Relaxed surfaces of Co7Al3 (C2/m)

Miller indices refer to the conventional cell with roughly a = 11.9 Å, b = 4.0 Å, c = 4.9 Å, beta = 104.6°. A slab's termination, or an adsorbate's site, needn't be the most stable one. Unless it was free, the lattice is the bulk crystal's, which may come from another functional.

A (101) slab (12 Al and 28 Co atoms, net moment 37 μB), relaxed in RPBE:
40
Lattice="4.0533 0 0 0 14.3306 0 0 0 20.1421" pbc="T T F"
Al 0 1.385 6.938
Al 0 4.342 6.895
Al 0 12.809 6.929
Co 2.027 2.865 7.093
Co 2.027 5.817 7.071
Co 0 7.194 7.099
Co 2.027 8.614 7.074
Co 0 10.047 7.144
Co 2.027 11.372 7.116
Co 2.027 14.273 7.116
Co 2.027 1.421 9.005
Co 0 2.863 8.991
Co 2.027 4.295 8.975
Co 0 5.715 9.011
Al 2.027 7.16 9.068
Co 0 8.606 9.065
Al 2.027 10.027 9.129
Co 0 11.448 9.127
Al 2.027 12.883 9.111
Co 0 14.307 9.062
Al 0 1.429 11.031
Co 2.027 2.864 11.015
Al 0 4.284 11.013
Co 2.027 0.004 11.08
Co 2.027 5.706 11.077
Al 0 7.152 11.074
Co 2.027 8.597 11.131
Co 0 12.89 11.137
Co 0 10.016 11.167
Co 2.027 11.449 11.151
Co 0 0.038 13.026
Co 0 2.939 13.026
Co 2.027 4.265 12.998
Co 2.027 7.117 13.043
Co 0 11.446 13.049
Co 0 5.697 13.068
Co 0 8.494 13.071
Al 2.027 1.502 13.213
Al 2.027 9.969 13.248
Al 2.027 12.926 13.204

A (101) slab with N added as an adsorbate (24 Al, 56 Co and 1 N atoms, net moment 71.6 μB), relaxed in RPBE with the first 40 atoms held:
81
Lattice="8.1066 0 0 0 14.3306 0 0 0 20.1421" pbc="T T F"
Al 0 4.342 5.645
Al 4.053 4.342 5.645
Al 0 1.385 5.688
Al 4.053 1.385 5.688
Al 0 12.809 5.679
Al 4.053 12.809 5.679
Co 2.027 2.865 5.843
Co 6.08 2.865 5.843
Co 2.027 5.817 5.821
Co 6.08 5.817 5.821
Co 0 7.194 5.849
Co 4.053 7.194 5.849
Co 2.027 8.614 5.824
Co 6.08 8.614 5.824
Co 0 10.047 5.894
Co 4.053 10.047 5.894
Co 2.027 11.372 5.866
Co 6.08 11.372 5.866
Co 2.027 14.273 5.866
Co 6.08 14.273 5.866
Co 0 2.863 7.741
Co 4.053 2.863 7.741
Co 2.027 4.295 7.725
Co 6.08 4.295 7.725
Co 2.027 1.421 7.755
Co 6.08 1.421 7.755
Co 0 5.715 7.761
Co 4.053 5.715 7.761
Al 2.027 7.16 7.818
Al 6.08 7.16 7.818
Co 0 8.606 7.815
Co 4.053 8.606 7.815
Co 0 14.307 7.812
Co 4.053 14.307 7.812
Al 2.027 10.027 7.879
Al 6.08 10.027 7.879
Co 0 11.448 7.877
Co 4.053 11.448 7.877
Al 2.027 12.883 7.861
Al 6.08 12.883 7.861
Co 2.023 2.829 9.725
Al 4.059 1.414 9.767
Al 8.092 1.414 9.767
Co 6.076 2.87 9.776
Al 0.006 4.288 9.788
Al 4.039 4.289 9.788
Co 2.022 5.715 9.85
Al 0.002 7.156 9.85
Co 2.023 8.634 9.848
Co 2.022 14.321 9.821
Co 6.076 14.317 9.823
Co 6.076 5.706 9.856
Al 4.043 7.155 9.85
Co 6.075 8.601 9.887
Co 4.058 10.034 9.903
Co 8.094 10.033 9.903
Co 2.022 11.459 9.89
Co 6.076 11.466 9.892
Co 4.046 12.889 9.874
Co 8.105 12.889 9.873
Co 4.05 0.015 11.762
Co 8.094 0.014 11.762
Co 4.087 2.869 11.757
Co 8.056 2.87 11.758
Co 2.019 3.991 11.8
Co 6.071 4.266 11.767
Co 0.133 5.703 11.838
Co 3.906 5.702 11.84
Co 6.071 7.116 11.802
Co 4.089 8.571 11.808
Co 8.054 8.571 11.808
Co 4.046 11.467 11.79
Co 8.098 11.467 11.79
Al 2.018 1.443 11.943
Co 2.019 7.426 11.883
Al 6.073 1.449 11.968
Al 2.018 10.017 11.987
Al 6.072 10.031 12.004
Al 2.019 12.922 11.966
Al 6.072 12.92 11.971
N 2.019 5.698 12.311

A (101) slab with N added as an adsorbate (24 Al, 56 Co and 1 N atoms, net moment 71.1 μB), relaxed in RPBE with the first 40 atoms held:
81
Lattice="8.1066 0 0 0 14.3306 0 0 0 20.1421" pbc="T T F"
Al 0 4.342 5.645
Al 4.053 4.342 5.645
Al 0 1.385 5.688
Al 4.053 1.385 5.688
Al 0 12.809 5.679
Al 4.053 12.809 5.679
Co 2.027 2.865 5.843
Co 6.08 2.865 5.843
Co 2.027 5.817 5.821
Co 6.08 5.817 5.821
Co 0 7.194 5.849
Co 4.053 7.194 5.849
Co 2.027 8.614 5.824
Co 6.08 8.614 5.824
Co 0 10.047 5.894
Co 4.053 10.047 5.894
Co 2.027 11.372 5.866
Co 6.08 11.372 5.866
Co 2.027 14.273 5.866
Co 6.08 14.273 5.866
Co 0 2.863 7.741
Co 4.053 2.863 7.741
Co 2.027 4.295 7.725
Co 6.08 4.295 7.725
Co 2.027 1.421 7.755
Co 6.08 1.421 7.755
Co 0 5.715 7.761
Co 4.053 5.715 7.761
Al 2.027 7.16 7.818
Al 6.08 7.16 7.818
Co 0 8.606 7.815
Co 4.053 8.606 7.815
Co 0 14.307 7.812
Co 4.053 14.307 7.812
Al 2.027 10.027 7.879
Al 6.08 10.027 7.879
Co 0 11.448 7.877
Co 4.053 11.448 7.877
Al 2.027 12.883 7.861
Al 6.08 12.883 7.861
Co 2.029 0.005 9.824
Al 4.06 1.425 9.766
Al 8.098 1.426 9.769
Co 2.022 2.863 9.793
Co 6.082 2.887 9.779
Al 0.006 4.285 9.754
Al 4.056 4.287 9.767
Co 2.024 5.709 9.841
Co 6.081 5.694 9.832
Al 8.101 7.145 9.823
Al 4.059 7.156 9.817
Co 6.081 14.326 9.823
Co 2.026 8.596 9.878
Co 6.086 8.598 9.878
Co 0.002 10.022 9.915
Co 4.052 10.022 9.911
Co 2.027 11.452 9.898
Co 6.083 11.453 9.899
Co 0.003 12.888 9.878
Co 4.052 12.888 9.886
Co 0.014 0.028 11.767
Co 4.06 0.045 11.768
Co 4.063 2.886 11.752
Co 0.012 2.965 11.828
Co 2.145 4.274 11.785
Co 0.067 5.654 11.848
Co 4.045 5.718 11.802
Co 2.045 7.147 11.805
Co 6.069 7.14 11.793
Co 0.015 8.491 11.808
Co 4.071 8.513 11.809
Co 4.066 11.443 11.797
Co 0.012 11.46 11.796
Al 6.103 1.482 11.924
Co 6.031 4.311 11.852
Al 2.023 1.493 11.971
Al 2.03 9.975 11.994
Al 6.103 9.975 11.997
Al 2.045 12.924 11.957
Al 6.085 12.926 11.958
N 7.516 4.317 12.816

A (101) slab with O added as an adsorbate (24 Al, 56 Co and 1 O atoms, net moment 73.3 μB), relaxed in RPBE with the first 40 atoms held:
81
Lattice="8.1066 0 0 0 14.3306 0 0 0 20.1421" pbc="T T F"
Al 0 4.342 5.645
Al 4.053 4.342 5.645
Al 0 1.385 5.688
Al 4.053 1.385 5.688
Al 0 12.809 5.679
Al 4.053 12.809 5.679
Co 2.027 2.865 5.843
Co 6.08 2.865 5.843
Co 2.027 5.817 5.821
Co 6.08 5.817 5.821
Co 0 7.194 5.849
Co 4.053 7.194 5.849
Co 2.027 8.614 5.824
Co 6.08 8.614 5.824
Co 0 10.047 5.894
Co 4.053 10.047 5.894
Co 2.027 11.372 5.866
Co 6.08 11.372 5.866
Co 2.027 14.273 5.866
Co 6.08 14.273 5.866
Co 0 2.863 7.741
Co 4.053 2.863 7.741
Co 2.027 4.295 7.725
Co 6.08 4.295 7.725
Co 2.027 1.421 7.755
Co 6.08 1.421 7.755
Co 0 5.715 7.761
Co 4.053 5.715 7.761
Al 2.027 7.16 7.818
Al 6.08 7.16 7.818
Co 0 8.606 7.815
Co 4.053 8.606 7.815
Co 0 14.307 7.812
Co 4.053 14.307 7.812
Al 2.027 10.027 7.879
Al 6.08 10.027 7.879
Co 0 11.448 7.877
Co 4.053 11.448 7.877
Al 2.027 12.883 7.861
Al 6.08 12.883 7.861
Al 0.002 4.299 9.745
Co 6.092 0.004 9.84
Al 4.053 1.43 9.773
Al 8.1 1.427 9.796
Co 2.018 2.849 9.791
Co 6.077 2.879 9.759
Al 4.043 4.288 9.761
Co 2.025 5.71 9.826
Co 6.074 5.708 9.823
Al 4.049 7.153 9.823
Al 8.104 7.153 9.825
Co 2.022 14.327 9.834
Co 2.025 8.598 9.883
Co 6.075 8.594 9.878
Co 4.048 10.015 9.914
Co 8.106 10.003 9.9
Co 6.076 11.436 9.895
Co 2.024 11.456 9.916
Co 0.001 12.886 9.899
Co 4.042 12.894 9.895
Co 4.132 0.038 11.748
Co 8.093 2.997 11.741
Co 6.062 4.283 11.748
Co 8.049 0.03 11.801
Co 4.042 2.937 11.764
Co 2.025 4.269 11.753
Co 4.045 5.708 11.818
Co 8.1 5.704 11.819
Co 2.019 7.116 11.797
Co 6.074 7.118 11.794
Co 4.046 8.495 11.82
Co 8.098 8.496 11.821
Co 4.037 11.442 11.802
Co 8.095 11.4 11.775
Al 6.085 1.536 11.942
Al 6.081 12.888 11.938
Al 2.024 9.955 12.019
Al 6.063 9.956 12.003
Al 2.034 12.904 12.034
Al 2.022 1.539 12.073
O 1.541 0.043 13.022

A (101) slab (24 Al and 56 Co atoms, net moment 73.2 μB), relaxed in RPBE with the first 40 atoms held:
80
Lattice="8.1066 0 0 0 14.3306 0 0 0 20.1421" pbc="T T F"
Al 0 4.342 5.645
Al 4.053 4.342 5.645
Al 0 1.385 5.688
Al 4.053 1.385 5.688
Al 0 12.809 5.679
Al 4.053 12.809 5.679
Co 2.027 2.865 5.843
Co 6.08 2.865 5.843
Co 2.027 5.817 5.821
Co 6.08 5.817 5.821
Co 0 7.194 5.849
Co 4.053 7.194 5.849
Co 2.027 8.614 5.824
Co 6.08 8.614 5.824
Co 0 10.047 5.894
Co 4.053 10.047 5.894
Co 2.027 11.372 5.866
Co 6.08 11.372 5.866
Co 2.027 14.273 5.866
Co 6.08 14.273 5.866
Co 0 2.863 7.741
Co 4.053 2.863 7.741
Co 2.027 4.295 7.725
Co 6.08 4.295 7.725
Co 2.027 1.421 7.755
Co 6.08 1.421 7.755
Co 0 5.715 7.761
Co 4.053 5.715 7.761
Al 2.027 7.16 7.818
Al 6.08 7.16 7.818
Co 0 8.606 7.815
Co 4.053 8.606 7.815
Co 0 14.307 7.812
Co 4.053 14.307 7.812
Al 2.027 10.027 7.879
Al 6.08 10.027 7.879
Co 0 11.448 7.877
Co 4.053 11.448 7.877
Al 2.027 12.883 7.861
Al 6.08 12.883 7.861
Co 2.024 0.003 9.831
Co 6.079 0.004 9.831
Al 4.052 1.428 9.78
Al 8.104 1.427 9.781
Co 2.024 2.862 9.768
Co 6.078 2.866 9.766
Al 4.05 4.286 9.762
Al 8.105 4.287 9.761
Co 2.025 5.706 9.826
Co 6.078 5.705 9.826
Al 4.052 7.153 9.825
Al 8.104 7.153 9.825
Co 2.025 8.596 9.88
Co 6.078 8.597 9.879
Co -0.001 10.018 9.917
Co 4.051 10.018 9.918
Co 6.077 11.449 9.9
Co 2.026 11.452 9.902
Co 4.052 12.891 9.89
Co 8.104 12.889 9.889
Co 2.024 4.268 11.749
Co 6.073 4.266 11.749
Co 4.053 0.039 11.777
Co 8.102 0.035 11.779
Co 4.05 2.935 11.769
Co 8.102 2.941 11.768
Co 4.05 5.7 11.816
Co 8.102 5.699 11.816
Co 2.023 7.119 11.793
Co 6.076 7.12 11.793
Co 4.049 8.496 11.821
Co 8.103 8.497 11.821
Co 4.048 11.447 11.798
Co 8.102 11.443 11.798
Al 2.022 1.501 11.966
Al 6.079 1.502 11.964
Al 2.024 9.969 11.999
Al 6.075 9.968 11.999
Al 2.024 12.924 11.959
Al 6.076 12.923 11.956
